Relaxed crystal structures

TiGa2 (I41/amd), relaxed in PBEsol:
{"group": "I4_1/amd", "origin": 2, "cell": {"a": 3.88, "c": 24.119}, "sites": [["Ti", "8e", 0, 0.25, 0.2988], ["Ga", "8e", 0, 0.25, 0.1245], ["Ga", "8e", 0, 0.25, 0.7866]]}
